Relaxed point defects in Sc5Cu2Sb (I4/mcm)

Each is one defect in a periodic cell, named by the atoms that it adds and removes. Nearby atoms may have rearranged, and its site needn't be the most stable one. Unless it was free, the lattice is the bulk crystal's, which may come from another functional.

One Sc vacancy (Cu16Sb8Sc39), relaxed in PBEsol:
63
Lattice="-7.3072 -7.3072 0 7.3072 -7.3072 0 0 0 11.889" pbc="T T T"
Cu 0.988 -11.823 0
Cu -0.969 -10.017 0
Cu -4.516 -8.295 0
Cu 2.71 -8.277 0
Sc 0 -7.307 0
Cu -2.71 -6.338 0
Cu 4.516 -6.319 0
Cu 0.969 -4.598 0
Sc -3.654 -3.654 0
Sc 3.654 -3.654 0
Cu -0.988 -2.791 0
Sc -1.106 -12.165 1.664
Sc 1.114 -9.819 1.703
Sc -2.511 -8.421 1.703
Sc 4.858 -8.413 1.664
Sc -4.858 -6.202 1.664
Sc 2.511 -6.193 1.703
Sc -1.114 -4.796 1.703
Sc 1.106 -2.449 1.664
Sb 0 -7.307 2.981
Sb -3.654 -3.654 2.961
Sb 3.654 -3.654 2.961
Sb 0 0 2.976
Sc 1.136 -12.109 4.258
Sc -1.145 -9.834 4.261
Sc 2.527 -8.452 4.261
Sc -4.801 -8.444 4.258
Sc -2.527 -6.163 4.261
Sc 4.801 -6.171 4.258
Sc 1.145 -4.78 4.261
Sc -1.136 -2.506 4.258
Cu -0.953 -11.915 5.944
Cu 0.95 -10.011 5.944
Cu -2.704 -8.257 5.944
Cu 4.608 -8.26 5.944
Sc 0 -7.307 5.944
Cu -4.608 -6.354 5.944
Cu 2.704 -6.357 5.944
Cu -0.95 -4.604 5.944
Sc -3.654 -3.654 5.944
Sc 3.654 -3.654 5.944
Cu 0.953 -2.7 5.944
Sc 0 0 5.944
Sc 1.136 -12.109 7.631
Sc -1.145 -9.834 7.628
Sc 2.527 -8.452 7.628
Sc -4.801 -8.444 7.631
Sc -2.527 -6.163 7.628
Sc 4.801 -6.171 7.631
Sc 1.145 -4.78 7.628
Sc -1.136 -2.506 7.631
Sb 0 -7.307 8.908
Sb -3.654 -3.654 8.928
Sb 3.654 -3.654 8.928
Sb 0 0 8.913
Sc -1.106 -12.165 10.225
Sc 1.114 -9.819 10.186
Sc -2.511 -8.421 10.186
Sc 4.858 -8.413 10.225
Sc -4.858 -6.202 10.225
Sc 2.511 -6.193 10.186
Sc -1.114 -4.796 10.186
Sc 1.106 -2.449 10.225

One Cu vacancy (Cu15Sb8Sc40), relaxed in PBEsol:
63
Lattice="-7.3072 -7.3072 0 7.3072 -7.3072 0 0 0 11.889" pbc="T T T"
Cu 0.968 -11.881 0
Cu -0.92 -9.992 0
Cu -4.612 -8.266 0
Sc -0.097 -7.302 0
Sc 7.291 -7.292 0
Cu -2.717 -6.37 0
Cu 4.657 -6.303 0
Cu 0.969 -4.647 0
Sc -3.648 -3.75 0
Sc 3.669 -3.67 0
Cu -0.993 -2.685 0
Sc -1.117 -12.078 1.704
Sc 1.125 -9.835 1.715
Sc -2.534 -8.458 1.691
Sc 4.773 -8.43 1.662
Sc -4.805 -6.188 1.691
Sc 2.53 -6.188 1.662
Sc -1.119 -4.773 1.681
Sc 1.144 -2.51 1.664
Sb 3.646 -10.94 2.961
Sb 0.021 -7.315 2.961
Sb 7.295 -7.316 2.97
Sb 3.645 -3.665 2.97
Sc 4.777 -6.184 4.248
Sc 1.133 -12.096 4.264
Sc -1.135 -9.828 4.264
Sc -4.792 -8.446 4.271
Sc 2.522 -8.439 4.278
Sc -2.511 -6.164 4.256
Sc 1.138 -4.792 4.257
Sc -1.138 -2.516 4.257
Cu -0.96 -11.92 5.944
Sc 3.649 -10.961 5.944
Cu 0.951 -10.009 5.944
Cu -2.697 -8.256 5.944
Cu 4.611 -8.262 5.944
Sc 0 -7.311 5.944
Sc 7.301 -7.304 5.944
Cu -4.602 -6.35 5.944
Cu 2.699 -6.35 5.944
Cu -0.951 -4.605 5.944
Sc 3.657 -3.66 5.944
Cu 0.95 -2.704 5.944
Sc 1.133 -12.096 7.625
Sc -1.135 -9.828 7.625
Sc -4.792 -8.446 7.618
Sc 2.522 -8.439 7.611
Sc -2.511 -6.164 7.633
Sc 4.777 -6.184 7.641
Sc 1.138 -4.792 7.632
Sc -1.138 -2.516 7.632
Sb 3.646 -10.94 8.928
Sb 0.021 -7.315 8.928
Sb 7.295 -7.316 8.919
Sb 3.645 -3.665 8.919
Sc -1.117 -12.078 10.185
Sc 1.125 -9.835 10.174
Sc -2.534 -8.458 10.198
Sc 4.773 -8.43 10.227
Sc -4.805 -6.188 10.198
Sc 2.53 -6.188 10.227
Sc -1.119 -4.773 10.208
Sc 1.144 -2.51 10.225

One Sb vacancy (Cu16Sb7Sc40), relaxed in PBEsol:
63
Lattice="-7.3072 -7.3072 0 7.3072 -7.3072 0 0 0 11.889" pbc="T T T"
Cu -0.957 -10.013 0.005
Cu 2.706 -8.264 0.005
Cu -2.706 -6.35 0.005
Cu 0.957 -4.601 0.005
Sc -3.654 -3.654 0.01
Sc 3.654 -3.654 0.01
Cu 0.94 -11.935 0.055
Cu -4.628 -8.247 0.055
Cu 4.628 -6.367 0.055
Cu -0.94 -2.679 0.055
Sc 0 0 0.078
Sc -1.149 -12.089 1.699
Sc 1.136 -9.82 1.684
Sc 4.782 -8.456 1.699
Sc -2.513 -8.443 1.684
Sc -4.782 -6.158 1.699
Sc 2.513 -6.172 1.684
Sc -1.136 -4.794 1.684
Sc 1.149 -2.526 1.699
Sb 0 -7.307 2.972
Sb -3.654 -3.654 2.972
Sb 3.654 -3.654 2.972
Sc 1.149 -12.089 4.246
Sc -4.782 -8.456 4.246
Sc 4.782 -6.158 4.246
Sc -1.149 -2.526 4.246
Sc -1.136 -9.82 4.26
Sc 2.513 -8.443 4.26
Sc -2.513 -6.172 4.26
Sc 1.136 -4.794 4.26
Cu -0.94 -11.935 5.889
Cu 0.957 -10.013 5.94
Cu -2.706 -8.264 5.94
Cu 4.628 -8.247 5.889
Cu -4.628 -6.367 5.889
Cu 2.706 -6.35 5.94
Cu -0.957 -4.601 5.94
Sc -3.654 -3.654 5.934
Sc 3.654 -3.654 5.934
Cu 0.94 -2.679 5.889
Sc 0 0 5.867
Sc 0 -7.307 5.953
Sc 1.135 -12.119 7.603
Sc -1.137 -9.836 7.615
Sc -4.812 -8.442 7.603
Sc 2.528 -8.444 7.615
Sc -2.528 -6.17 7.615
Sc 4.812 -6.172 7.603
Sc 1.137 -4.779 7.615
Sc -1.135 -2.495 7.603
Sb 0 -7.307 8.917
Sb -3.654 -3.654 8.917
Sb 3.654 -3.654 8.917
Sb 0 0 8.917
Sc -1.135 -12.119 10.231
Sc 1.137 -9.836 10.219
Sc -2.528 -8.444 10.219
Sc 4.812 -8.442 10.231
Sc -4.812 -6.172 10.231
Sc 2.528 -6.17 10.219
Sc -1.137 -4.779 10.219
Sc 1.135 -2.495 10.231
Sc 0 -7.307 11.88
